Relaxed structures: Im-3m Nb(110) on P4mm PbTiO3(100)

9 cells of Nb(110) on 4 of PbTiO3(100), with [1-12] along [010]; the film is strained by −3.4% and −3.5% in the plane and +5.7% along its normal. The learned potential PET-MAD placed the film on the substrate, for up to three pairs of terminations. DFT then relaxed up to 6 Å on each side of the interface, with the rest of the substrate held and the rest of the film rigid, and the same atoms of each slab alone.

The interface (Nb45O60Pb20Ti20), relaxed in r2SCAN+rVV10:
145
Lattice="7.7907 0 0 0 8.2659 0 0 0 43.2" pbc="T T F"
O 1.945 2.581 6.88
O 5.841 2.581 6.88
Pb 0.01 3.959 6.892
Pb 3.905 3.959 6.892
O 1.945 6.714 6.88
O 5.841 6.714 6.88
Pb 0.01 8.092 6.892
Pb 3.905 8.092 6.892
O 1.941 0.439 8.741
O 5.837 0.439 8.741
Ti 1.952 2.214 8.728
Ti 5.847 2.214 8.728
O 1.941 4.572 8.741
O 5.837 4.572 8.741
Ti 1.952 6.347 8.728
Ti 5.847 6.347 8.728
O 3.893 2.579 8.76
O 7.788 2.579 8.76
O 3.893 6.712 8.76
O 7.788 6.712 8.76
O 1.944 2.558 10.732
O 5.839 2.558 10.732
O 1.944 6.691 10.732
O 5.839 6.691 10.732
Pb 0.008 4.118 10.756
Pb 3.903 4.118 10.756
Pb 0.008 8.251 10.756
Pb 3.903 8.251 10.756
O 1.948 0.443 12.666
O 5.843 0.443 12.666
Ti 1.948 2.231 12.666
Ti 5.843 2.231 12.666
O 0 2.542 12.666
O 3.895 2.542 12.666
O 1.948 4.576 12.666
O 5.843 4.576 12.666
Ti 1.948 6.364 12.666
Ti 5.843 6.364 12.666
O 0 6.676 12.666
O 3.895 6.676 12.666
Pb 0 0.016 14.614
Pb 3.895 0.016 14.614
O 1.948 2.542 14.614
O 5.843 2.542 14.614
Pb 0 4.149 14.614
Pb 3.895 4.149 14.614
O 1.948 6.676 14.614
O 5.843 6.676 14.614
O 1.948 0.443 16.561
O 5.843 0.443 16.561
Ti 1.948 2.231 16.561
Ti 5.843 2.231 16.561
O 0 2.542 16.561
O 3.895 2.542 16.561
O 1.948 4.576 16.561
O 5.843 4.576 16.561
Ti 1.948 6.364 16.561
Ti 5.843 6.364 16.561
O 0 6.676 16.561
O 3.895 6.676 16.561
Pb 0 0.016 18.509
Pb 3.895 0.016 18.509
O 1.948 2.542 18.509
O 5.843 2.542 18.509
Pb 0 4.149 18.509
Pb 3.895 4.149 18.509
O 1.948 6.676 18.509
O 5.843 6.676 18.509
Ti 5.859 2.228 20.449
O 7.782 2.535 20.437
Ti 1.928 6.36 20.446
Ti 5.855 6.395 20.441
O 1.966 0.445 20.49
O 5.826 0.441 20.477
Ti 1.925 2.256 20.459
O 3.903 2.537 20.532
O 1.958 4.572 20.498
O 5.833 4.59 20.52
O 0.006 6.705 20.457
O 3.886 6.691 20.522
Pb 3.785 0.072 22.25
Pb 3.975 4.144 22.339
Pb 0.041 0.032 22.405
O 1.869 2.466 22.414
Pb 7.723 4.178 22.394
O 1.868 6.737 22.442
O 5.923 6.748 22.376
O 5.921 2.534 22.462
Ti 5.654 6.473 24.259
Ti 5.847 2.078 24.412
Ti 2.064 2.354 24.359
O 1.598 4.328 24.445
Ti 1.861 6.179 24.372
O 3.805 6.189 24.432
O 3.99 2.775 24.476
O 6.292 4.739 24.456
O 5.441 0.233 24.611
O 0.117 7.031 24.829
O 2.413 0.561 24.879
O 7.743 2.031 24.883
Nb 3.92 0.447 26.425
Nb 6.552 5.014 26.502
Nb 6.538 7.785 26.53
Nb 4.023 3.18 26.593
Nb 1.439 4.153 26.58
Nb 3.895 6.009 26.644
Nb 1.307 1.361 26.694
Nb 1.27 6.892 26.807
Nb 6.63 2.38 26.933
Nb 5.274 6.913 29.027
Nb 0.061 0.452 29.089
Nb 5.221 1.378 29.088
Nb 2.674 2.301 29.064
Nb 0.071 3.253 29.144
Nb 5.249 4.184 29.1
Nb 2.692 5.045 29.09
Nb 0.085 5.967 29.086
Nb 2.707 7.831 29.085
Nb 3.982 0.481 31.532
Nb 1.385 1.399 31.532
Nb 6.579 2.317 31.532
Nb 3.982 3.236 31.532
Nb 1.385 4.154 31.532
Nb 6.579 5.073 31.532
Nb 3.982 5.991 31.532
Nb 1.385 6.91 31.532
Nb 6.579 7.828 31.532
Nb 0.086 0.482 33.989
Nb 5.279 1.401 33.989
Nb 2.682 2.319 33.989
Nb 0.086 3.237 33.989
Nb 5.279 4.156 33.989
Nb 2.682 5.074 33.989
Nb 0.086 5.993 33.989
Nb 5.279 6.911 33.989
Nb 2.682 7.83 33.989
Nb 3.981 0.479 36.326
Nb 1.384 1.397 36.326
Nb 6.578 2.315 36.326
Nb 3.981 3.234 36.326
Nb 1.384 4.152 36.326
Nb 6.578 5.071 36.326
Nb 3.981 5.989 36.326
Nb 1.384 6.908 36.326
Nb 6.578 7.826 36.326

The strained slab of Im-3m Nb(110) alone (Nb45), relaxed in r2SCAN+rVV10:
45
Lattice="7.7907 0 0 0 8.2659 0 0 0 23.04" pbc="T T F"
Nb 3.947 0.458 6.74
Nb 1.351 1.376 6.74
Nb 6.544 2.294 6.74
Nb 3.947 3.213 6.74
Nb 1.351 4.131 6.74
Nb 6.544 5.05 6.74
Nb 3.947 5.968 6.74
Nb 1.351 6.886 6.74
Nb 6.544 7.805 6.74
Nb 0.053 0.457 9.092
Nb 5.246 1.376 9.092
Nb 2.65 2.294 9.092
Nb 0.053 3.213 9.092
Nb 5.246 4.131 9.092
Nb 2.65 5.05 9.092
Nb 0.053 5.968 9.092
Nb 5.246 6.886 9.092
Nb 2.65 7.805 9.092
Nb 3.949 0.457 11.518
Nb 1.352 1.376 11.518
Nb 6.546 2.294 11.518
Nb 3.949 3.213 11.518
Nb 1.352 4.131 11.518
Nb 6.546 5.05 11.518
Nb 3.949 5.968 11.518
Nb 1.352 6.886 11.518
Nb 6.546 7.805 11.518
Nb 0.052 0.459 13.975
Nb 5.246 1.377 13.975
Nb 2.649 2.296 13.975
Nb 0.052 3.214 13.975
Nb 5.246 4.133 13.975
Nb 2.649 5.051 13.975
Nb 0.052 5.97 13.975
Nb 5.246 6.888 13.975
Nb 2.649 7.806 13.975
Nb 3.948 0.455 16.311
Nb 1.351 1.374 16.311
Nb 6.544 2.292 16.311
Nb 3.948 3.211 16.311
Nb 1.351 4.129 16.311
Nb 6.544 5.047 16.311
Nb 3.948 5.966 16.311
Nb 1.351 6.884 16.311
Nb 6.544 7.803 16.311

The interface (Nb45O60Pb20Ti20), relaxed in r2SCAN+rVV10:
145
Lattice="7.7907 0 0 0 8.2659 0 0 0 43.2" pbc="T T F"
O 0.003 2.51 6.764
O 3.898 2.51 6.764
O 0.003 6.643 6.764
O 3.898 6.643 6.764
O 1.948 0.468 6.874
O 5.844 0.468 6.874
O 1.948 4.601 6.874
O 5.844 4.601 6.874
Ti 1.945 2.236 6.952
Ti 5.841 2.236 6.952
Ti 1.945 6.369 6.952
Ti 5.841 6.369 6.952
Pb 0 0.076 8.617
Pb 3.895 0.076 8.617
Pb 0 4.209 8.617
Pb 3.895 4.209 8.617
O 1.948 2.512 8.762
O 5.843 2.512 8.762
O 1.948 6.645 8.762
O 5.843 6.645 8.762
O 1.946 0.462 10.727
O 5.841 0.462 10.727
Ti 1.941 2.227 10.747
Ti 5.837 2.227 10.747
O 0.001 2.549 10.725
O 3.896 2.549 10.725
O 1.946 4.594 10.727
O 5.841 4.594 10.727
Ti 1.941 6.36 10.747
Ti 5.837 6.36 10.747
O 0.001 6.682 10.725
O 3.896 6.682 10.725
Pb 0 0.016 12.661
Pb 3.895 0.016 12.661
O 1.948 2.542 12.661
O 5.843 2.542 12.661
Pb 0 4.149 12.661
Pb 3.895 4.149 12.661
O 1.948 6.676 12.661
O 5.843 6.676 12.661
O 1.948 0.443 14.608
O 5.843 0.443 14.608
Ti 1.948 2.231 14.608
Ti 5.843 2.231 14.608
O 0 2.542 14.608
O 3.895 2.542 14.608
O 1.948 4.576 14.608
O 5.843 4.576 14.608
Ti 1.948 6.364 14.608
Ti 5.843 6.364 14.608
O 0 6.676 14.608
O 3.895 6.676 14.608
Pb 0 0.016 16.556
Pb 3.895 0.016 16.556
O 1.948 2.542 16.556
O 5.843 2.542 16.556
Pb 0 4.149 16.556
Pb 3.895 4.149 16.556
O 1.948 6.676 16.556
O 5.843 6.676 16.556
O 1.948 0.443 18.504
O 5.843 0.443 18.504
Ti 1.948 2.231 18.504
Ti 5.843 2.231 18.504
O 0 2.542 18.504
O 3.895 2.542 18.504
O 1.948 4.576 18.504
O 5.843 4.576 18.504
Ti 1.948 6.364 18.504
Ti 5.843 6.364 18.504
O 0 6.676 18.504
O 3.895 6.676 18.504
Pb 3.955 0.038 20.434
Pb 7.734 0.019 20.438
O 5.786 2.519 20.43
O 1.997 2.59 20.441
Pb 0.007 4.17 20.414
Pb 3.863 4.186 20.426
O 2.009 6.63 20.463
O 5.807 6.682 20.456
O 1.957 0.407 22.208
O 0.014 2.519 22.213
O 5.813 4.512 22.232
O 7.786 6.62 22.322
O 5.798 0.506 22.392
Ti 1.933 2.175 22.357
Ti 5.83 2.311 22.363
Ti 5.845 6.279 22.443
Ti 1.948 6.494 22.384
O 3.864 2.516 22.485
O 2.042 4.682 22.5
O 3.938 6.683 22.564
Pb 0.171 4.343 24.134
Pb 7.616 0.239 24.172
Pb 3.832 0.201 24.317
Pb 3.914 4.344 24.318
O 1.624 2.123 24.368
O 6.123 2.69 24.365
O 6.031 6.113 24.417
O 1.81 7.048 24.409
Nb 1.431 2.01 26.367
Nb 6.354 2.808 26.373
Nb 6.389 5.776 26.44
Nb 1.478 7.322 26.463
Nb 1.175 4.685 27.015
Nb 6.665 0.139 27.05
Nb 3.969 1.035 27.09
Nb 3.852 3.804 27.131
Nb 3.931 6.547 27.075
Nb 0.05 1.07 29.22
Nb 7.771 3.765 29.202
Nb 0.017 6.548 29.181
Nb 2.59 0.126 29.268
Nb 5.258 1.944 29.287
Nb 2.559 2.884 29.286
Nb 5.238 4.709 29.276
Nb 2.583 5.64 29.333
Nb 5.238 7.458 29.333
Nb 6.504 0.119 31.707
Nb 3.907 1.038 31.707
Nb 1.31 1.956 31.707
Nb 6.504 2.874 31.707
Nb 3.907 3.793 31.707
Nb 1.31 4.711 31.707
Nb 6.504 5.63 31.707
Nb 3.907 6.548 31.707
Nb 1.31 7.467 31.707
Nb 2.608 0.121 34.164
Nb 0.011 1.039 34.164
Nb 5.205 1.958 34.164
Nb 2.608 2.876 34.164
Nb 0.011 3.794 34.164
Nb 5.205 4.713 34.164
Nb 2.608 5.631 34.164
Nb 0.011 6.55 34.164
Nb 5.205 7.468 34.164
Nb 6.503 0.117 36.5
Nb 3.906 1.036 36.5
Nb 1.309 1.954 36.5
Nb 6.503 2.872 36.5
Nb 3.906 3.791 36.5
Nb 1.309 4.709 36.5
Nb 6.503 5.628 36.5
Nb 3.906 6.546 36.5
Nb 1.309 7.465 36.5
